Relaxed structures from a DFT study of cyclo[CH(O)CH2CH2CHCHCH2CH2CH] adsorbed on Ru(0001)

They can include metastable forms and reference structures, such as a clean host or a free molecule. Learned potentials proposed many of the starting structures, and made any amorphous part.

A slab (C8H12ORu64), relaxed in rev-vdW-DF2 with the first 32 atoms held:
85
Lattice="10.8425 0 0 -5.4212 9.3898 0 0 0 25" pbc="T T F"
Ru 0 1.565 6
Ru 2.711 1.565 6
Ru 5.421 1.565 6
Ru 8.132 1.565 6
Ru -1.355 3.912 6
Ru 1.355 3.912 6
Ru 4.066 3.912 6
Ru 6.777 3.912 6
Ru -2.711 6.26 6
Ru 0 6.26 6
Ru 2.711 6.26 6
Ru 5.421 6.26 6
Ru -4.066 8.607 6
Ru -1.355 8.607 6
Ru 1.355 8.607 6
Ru 4.066 8.607 6
Ru 1.355 0.783 8.138
Ru 4.066 0.783 8.138
Ru 6.777 0.783 8.138
Ru 9.487 0.783 8.138
Ru 0 3.13 8.138
Ru 2.711 3.13 8.138
Ru 5.421 3.13 8.138
Ru 8.132 3.13 8.138
Ru -1.355 5.477 8.138
Ru 1.355 5.477 8.138
Ru 4.066 5.477 8.138
Ru 6.777 5.477 8.138
Ru -2.711 7.825 8.138
Ru 0 7.825 8.138
Ru 2.711 7.825 8.138
Ru 5.421 7.825 8.138
Ru 5.44 1.558 10.246
Ru 0.018 1.557 10.268
Ru 2.711 1.552 10.264
Ru 8.12 1.558 10.261
Ru -1.344 3.911 10.27
Ru 1.361 3.9 10.279
Ru 4.076 3.916 10.271
Ru 6.785 3.896 10.28
Ru 2.719 6.247 10.264
Ru -2.701 6.254 10.267
Ru 0.01 6.253 10.272
Ru 5.428 6.254 10.258
Ru -4.061 8.601 10.263
Ru -1.337 8.592 10.267
Ru 1.37 8.624 10.28
Ru 4.062 8.594 10.263
Ru 4.08 0.736 12.331
Ru 1.365 0.777 12.325
Ru 9.47 0.769 12.331
Ru 0.027 3.128 12.323
Ru 2.687 3.128 12.319
Ru 8.159 3.191 12.325
Ru 1.359 5.426 12.319
Ru -1.349 5.486 12.326
Ru 4.078 5.455 12.318
Ru 6.789 5.492 12.322
Ru -2.73 7.798 12.321
Ru -0.013 7.784 12.326
Ru 2.704 7.795 12.345
Ru 5.455 7.814 12.315
Ru 5.437 3.154 12.364
Ru 6.806 0.868 12.707
H 9.467 0.606 14.128
H 4.137 0.787 14.159
H 5.061 2.839 14.21
C 5.314 0.698 14.284
C 8.291 0.705 14.33
C 5.891 2.033 14.346
O 2.687 7.65 14.311
H 8.815 2.773 14.634
H -0.163 7.995 14.751
C 2.667 8.798 15.125
C 8.257 1.981 15.186
C 0.067 8.948 15.282
C 6.837 2.491 15.442
H 6.838 3.591 15.472
H 3.527 8.708 15.833
C 1.407 8.798 16.003
H -0.73 9.026 16.047
H 8.819 1.837 16.131
H 6.447 2.151 16.417
H 1.393 7.832 16.534
H 6.944 0.183 16.776

A slab (C8H12ORu64), relaxed in rev-vdW-DF2 with the first 32 atoms held:
85
Lattice="10.8425 0 0 -5.4212 9.3898 0 0 0 25" pbc="T T F"
Ru 0 1.565 6
Ru 2.711 1.565 6
Ru 5.421 1.565 6
Ru 8.132 1.565 6
Ru -1.355 3.912 6
Ru 1.355 3.912 6
Ru 4.066 3.912 6
Ru 6.777 3.912 6
Ru -2.711 6.26 6
Ru 0 6.26 6
Ru 2.711 6.26 6
Ru 5.421 6.26 6
Ru -4.066 8.607 6
Ru -1.355 8.607 6
Ru 1.355 8.607 6
Ru 4.066 8.607 6
Ru 1.355 0.783 8.138
Ru 4.066 0.783 8.138
Ru 6.777 0.783 8.138
Ru 9.487 0.783 8.138
Ru 0 3.13 8.138
Ru 2.711 3.13 8.138
Ru 5.421 3.13 8.138
Ru 8.132 3.13 8.138
Ru -1.355 5.477 8.138
Ru 1.355 5.477 8.138
Ru 4.066 5.477 8.138
Ru 6.777 5.477 8.138
Ru -2.711 7.825 8.138
Ru 0 7.825 8.138
Ru 2.711 7.825 8.138
Ru 5.421 7.825 8.138
Ru 0.019 6.253 10.246
Ru 0.01 1.558 10.272
Ru 2.719 1.553 10.264
Ru 5.428 1.559 10.259
Ru 8.141 1.559 10.266
Ru -1.337 3.898 10.266
Ru 1.37 3.93 10.28
Ru 4.062 3.899 10.263
Ru 6.781 3.906 10.263
Ru -2.71 6.247 10.264
Ru 2.699 6.253 10.26
Ru 5.44 6.252 10.267
Ru -4.06 8.595 10.279
Ru -1.346 8.611 10.271
Ru 1.364 8.591 10.28
Ru 4.077 8.606 10.27
Ru 1.359 0.732 12.319
Ru 4.078 0.76 12.318
Ru 6.789 0.797 12.322
Ru 9.494 0.792 12.326
Ru -0.014 3.089 12.326
Ru 2.705 3.102 12.346
Ru 5.455 3.12 12.315
Ru 8.113 3.103 12.321
Ru -1.342 5.431 12.33
Ru 4.049 5.464 12.33
Ru 6.786 5.472 12.325
Ru -2.734 7.823 12.319
Ru 5.449 7.823 12.323
Ru 2.738 7.886 12.325
Ru 0.016 7.85 12.364
Ru 1.384 5.562 12.706
H 4.048 5.31 14.126
H -1.283 5.476 14.159
H -0.366 7.532 14.21
O 2.692 2.961 14.312
C -0.105 5.392 14.284
C 2.871 5.406 14.327
C 0.466 6.73 14.346
H 3.385 7.478 14.62
H -0.156 3.3 14.754
C 2.672 4.111 15.125
C 2.834 6.686 15.178
C 0.071 4.254 15.284
C 1.414 7.189 15.44
H 1.412 8.289 15.472
H 3.533 4.023 15.831
C 1.413 4.109 16.004
H -0.726 4.331 16.049
H 3.402 6.551 16.12
H 1.029 6.847 16.416
H 1.402 3.145 16.538
H 1.526 4.886 16.774

A slab (C8H12ORu64), relaxed in rev-vdW-DF2 with the first 32 atoms held:
85
Lattice="10.8425 0 0 -5.4212 9.3898 0 0 0 25" pbc="T T F"
Ru 0 1.565 6
Ru 2.711 1.565 6
Ru 5.421 1.565 6
Ru 8.132 1.565 6
Ru -1.355 3.912 6
Ru 1.355 3.912 6
Ru 4.066 3.912 6
Ru 6.777 3.912 6
Ru -2.711 6.26 6
Ru 0 6.26 6
Ru 2.711 6.26 6
Ru 5.421 6.26 6
Ru -4.066 8.607 6
Ru -1.355 8.607 6
Ru 1.355 8.607 6
Ru 4.066 8.607 6
Ru 1.355 0.783 8.138
Ru 4.066 0.783 8.138
Ru 6.777 0.783 8.138
Ru 9.487 0.783 8.138
Ru 0 3.13 8.138
Ru 2.711 3.13 8.138
Ru 5.421 3.13 8.138
Ru 8.132 3.13 8.138
Ru -1.355 5.477 8.138
Ru 1.355 5.477 8.138
Ru 4.066 5.477 8.138
Ru 6.777 5.477 8.138
Ru -2.711 7.825 8.138
Ru 0 7.825 8.138
Ru 2.711 7.825 8.138
Ru 5.421 7.825 8.138
Ru 5.432 6.265 10.242
Ru 0.004 1.568 10.27
Ru 2.723 1.568 10.266
Ru 5.425 1.558 10.299
Ru 8.137 1.561 10.274
Ru -1.348 3.909 10.276
Ru 1.367 3.909 10.264
Ru 4.06 3.91 10.27
Ru 6.79 3.906 10.259
Ru 2.718 6.247 10.271
Ru -2.704 6.258 10.262
Ru 0.004 6.252 10.267
Ru -4.055 8.6 10.252
Ru -1.36 8.595 10.278
Ru 1.36 8.598 10.286
Ru 4.075 8.603 10.256
Ru 1.341 0.809 12.324
Ru 4.093 0.78 12.338
Ru 6.792 0.768 12.334
Ru 9.468 0.809 12.317
Ru 0 3.146 12.332
Ru 2.702 3.139 12.33
Ru 5.427 3.104 12.319
Ru 8.154 3.108 12.33
Ru -1.346 5.452 12.314
Ru 1.357 5.466 12.329
Ru 6.735 5.465 12.33
Ru 0.039 7.818 12.326
Ru 2.706 7.836 12.328
Ru 5.416 7.848 12.335
Ru 4.112 5.46 12.359
Ru -2.679 7.846 12.458
O 5.484 5.28 14.017
H 1.295 1.054 14.272
H 3.606 0.184 14.45
H 4.023 7.734 14.48
C 5.139 7.691 14.455
C -2.663 8.841 14.455
C -2.185 7.504 14.595
H -1.079 7.475 14.602
H -2.507 5.396 14.719
C 1.527 0.165 14.962
C 5.48 6.303 15.034
H 10.271 0.287 15.2
C -2.702 6.291 15.345
C 5.612 8.88 15.293
H 4.638 6.018 15.7
H 1.848 0.758 15.844
C 6.726 6.191 15.918
H -2.02 6.163 16.21
H 6.669 5.202 16.403
H 5.611 8.606 16.366
H 6.612 6.923 16.735

A slab (C8H12ORu64), relaxed in rev-vdW-DF2 with the first 32 atoms held:
85
Lattice="10.8425 0 0 -5.4212 9.3898 0 0 0 25" pbc="T T F"
Ru 0 1.565 6
Ru 2.711 1.565 6
Ru 5.421 1.565 6
Ru 8.132 1.565 6
Ru -1.355 3.912 6
Ru 1.355 3.912 6
Ru 4.066 3.912 6
Ru 6.777 3.912 6
Ru -2.711 6.26 6
Ru 0 6.26 6
Ru 2.711 6.26 6
Ru 5.421 6.26 6
Ru -4.066 8.607 6
Ru -1.355 8.607 6
Ru 1.355 8.607 6
Ru 4.066 8.607 6
Ru 1.355 0.783 8.138
Ru 4.066 0.783 8.138
Ru 6.777 0.783 8.138
Ru 9.487 0.783 8.138
Ru 0 3.13 8.138
Ru 2.711 3.13 8.138
Ru 5.421 3.13 8.138
Ru 8.132 3.13 8.138
Ru -1.355 5.477 8.138
Ru 1.355 5.477 8.138
Ru 4.066 5.477 8.138
Ru 6.777 5.477 8.138
Ru -2.711 7.825 8.138
Ru 0 7.825 8.138
Ru 2.711 7.825 8.138
Ru 5.421 7.825 8.138
Ru 4.065 3.921 10.238
Ru 5.432 1.544 10.263
Ru 0.006 1.562 10.267
Ru 2.717 1.562 10.275
Ru 8.136 1.56 10.267
Ru -1.353 3.916 10.261
Ru 1.371 3.922 10.28
Ru 6.79 3.924 10.255
Ru 0.015 6.249 10.276
Ru 2.719 6.234 10.262
Ru 5.429 6.238 10.282
Ru -2.695 6.257 10.255
Ru -4.049 8.607 10.271
Ru -1.346 8.61 10.279
Ru 1.361 8.612 10.265
Ru 4.075 8.615 10.255
Ru 1.37 0.795 12.323
Ru 4.065 0.761 12.33
Ru 6.779 0.784 12.328
Ru 9.487 0.825 12.32
Ru -0.016 3.111 12.32
Ru 2.687 3.1 12.329
Ru 5.412 3.143 12.304
Ru 8.156 3.118 12.322
Ru -1.372 5.47 12.322
Ru -2.686 7.839 12.323
Ru -0.018 7.845 12.324
Ru 2.736 7.821 12.311
Ru 5.45 7.862 12.32
Ru 1.343 5.46 12.398
Ru 6.78 5.481 12.405
Ru 4.099 5.509 12.549
H 5.436 3.229 14.073
H 2.921 7.791 14.086
C 4.935 4.32 14.208
C 3.538 6.766 14.233
H 5.259 8.144 14.285
O 1.433 5.528 14.364
C 6.121 5.186 14.49
H 3.17 3.212 14.749
H 6.996 4.61 14.849
C 4.777 7.339 14.939
C 2.503 6.051 15.118
C 3.894 3.888 15.259
C 5.889 6.385 15.385
H -4.018 6.964 15.468
H 2.064 6.811 15.809
H 4.462 7.973 15.794
H 4.399 3.244 16.007
C 3.117 4.967 16.004
H 5.672 6.021 16.408
H 2.293 4.488 16.557
H 3.753 5.457 16.758

A slab (C8H12ORu64), relaxed in rev-vdW-DF2 with the first 32 atoms held:
85
Lattice="10.8425 0 0 -5.4212 9.3898 0 0 0 25" pbc="T T F"
Ru 0 1.565 6
Ru 2.711 1.565 6
Ru 5.421 1.565 6
Ru 8.132 1.565 6
Ru -1.355 3.912 6
Ru 1.355 3.912 6
Ru 4.066 3.912 6
Ru 6.777 3.912 6
Ru -2.711 6.26 6
Ru 0 6.26 6
Ru 2.711 6.26 6
Ru 5.421 6.26 6
Ru -4.066 8.607 6
Ru -1.355 8.607 6
Ru 1.355 8.607 6
Ru 4.066 8.607 6
Ru 1.355 0.783 8.138
Ru 4.066 0.783 8.138
Ru 6.777 0.783 8.138
Ru 9.487 0.783 8.138
Ru 0 3.13 8.138
Ru 2.711 3.13 8.138
Ru 5.421 3.13 8.138
Ru 8.132 3.13 8.138
Ru -1.355 5.477 8.138
Ru 1.355 5.477 8.138
Ru 4.066 5.477 8.138
Ru 6.777 5.477 8.138
Ru -2.711 7.825 8.138
Ru 0 7.825 8.138
Ru 2.711 7.825 8.138
Ru 5.421 7.825 8.138
Ru 2.72 6.253 10.233
Ru -4.053 8.608 10.248
Ru 5.433 1.547 10.272
Ru 0.011 1.557 10.264
Ru 2.718 1.563 10.269
Ru 8.142 1.564 10.285
Ru -1.351 3.911 10.265
Ru 1.372 3.918 10.281
Ru 4.067 3.925 10.271
Ru 6.787 3.912 10.255
Ru -2.695 6.259 10.26
Ru 0.019 6.253 10.285
Ru 5.415 6.253 10.267
Ru -1.345 8.605 10.281
Ru 1.36 8.614 10.264
Ru 4.079 8.601 10.269
Ru 1.378 0.805 12.317
Ru 4.072 0.772 12.33
Ru 6.803 0.751 12.329
Ru 9.489 0.801 12.329
Ru -0.007 3.116 12.329
Ru 2.672 3.09 12.332
Ru 5.387 3.13 12.325
Ru 8.15 3.112 12.331
Ru 1.351 5.449 12.336
Ru -1.318 5.479 12.323
Ru 6.819 5.465 12.333
Ru -2.685 7.841 12.329
Ru -0.012 7.831 12.329
Ru 2.736 7.801 12.334
Ru 5.447 7.809 12.356
Ru 4.131 5.45 12.53
O 3.141 6.642 13.985
H 5.337 3.336 14.171
C 5.286 4.508 14.26
C 6.707 4.966 14.396
C 5.291 7.791 14.515
H 7.374 4.088 14.553
H 5.165 8.887 14.633
H -3.434 8.019 14.657
C 3.985 7.154 15.05
H 3.377 4.178 15.194
C -4.228 7.472 15.222
C 7.089 6.021 15.418
C 4.346 4.622 15.475
H -2.651 6.041 15.472
H 3.385 7.96 15.512
C 4.103 6.021 16.071
H -4.217 7.96 16.22
H 4.76 3.98 16.277
H 6.76 5.656 16.41
H 3.152 5.973 16.625
H 4.873 6.288 16.808
